Relaxed crystal structures

Y2Ni2Hg (Immm), relaxed in r2SCAN:
{"group": "Immm", "cell": {"a": 4.335, "b": 5.626, "c": 8.007}, "sites": [["Y", "4j", 0.5, 0, 0.2913], ["Ni", "4h", 0, 0.206, 0.5], ["Hg", "2a", 0, 0, 0]]}

Y11Mg9Ni4 (Cmmm), relaxed in r2SCAN:
{"group": "Cmmm", "cell": {"a": 14.69, "b": 22.215, "c": 3.602}, "sites": [["Y", "2a", 0, 0, 0], ["Y", "4g", 0.3139, 0, 0], ["Y", "4i", 0, 0.1556, 0], ["Y", "4i", 0, 0.3731, 0], ["Y", "8p", 0.2477, 0.334, 0], ["Mg", "2c", 0.5, 0, 0.5], ["Mg", "8q", 0.1051, 0.2599, 0.5], ["Mg", "8q", 0.1502, 0.0697, 0.5], ["Ni", "8q", 0.1474, 0.4002, 0.5]]}

Y3Ni4Ga4 (I-43m), relaxed in r2SCAN:
{"group": "I-43m", "cell": {"a": 7.269}, "sites": [["Y", "6b", 0, 0.5, 0.5], ["Ni", "8c", 0.1225, 0.1225, 0.1225], ["Ga", "8c", 0.3032, 0.3032, 0.3032]]}
